Relaxed point defects in Ta3AsC (Cmcm)

Each is one defect in a periodic cell, named by the atoms that it adds and removes. Nearby atoms may have rearranged, and its site needn't be the most stable one. Unless it was free, the lattice is the bulk crystal's, which may come from another functional.

One interstitial Ni atom (As4C4NiTa12), relaxed in r2SCAN with the lattice free:
21
Lattice="-1.5549 -5.8266 0.3972 -4.9335 5.9018 -0.4186 -11.321 -5.114 -7.9479" pbc="T T T"
C -11.329 -5.086 -7.905
C -14.538 -4.986 -7.877
Ta -12.881 -3.605 -7.37
Ta -16.148 -3.907 -7.077
Ta -12.943 -0.198 -6.306
Ta -11.326 -6.086 -5.932
As -11.305 -2.328 -5.742
As -9.619 -8.165 -5.405
Ta -11.358 1.787 -4.741
Ta -9.651 -4.049 -4.2
C -9.731 0.464 -4.138
C -8.044 -5.444 -3.727
Ta -8.138 -0.947 -3.631
Ta -6.401 -6.79 -3.192
As -8.154 3.146 -2.425
As -6.483 -2.564 -2.312
Ta -6.441 1.032 -1.946
Ta -4.869 -4.781 -1.561
Ta -4.828 -1.284 -0.572
Ta -1.713 -1.166 -0.629
Ni -5.174 2.948 -0.547
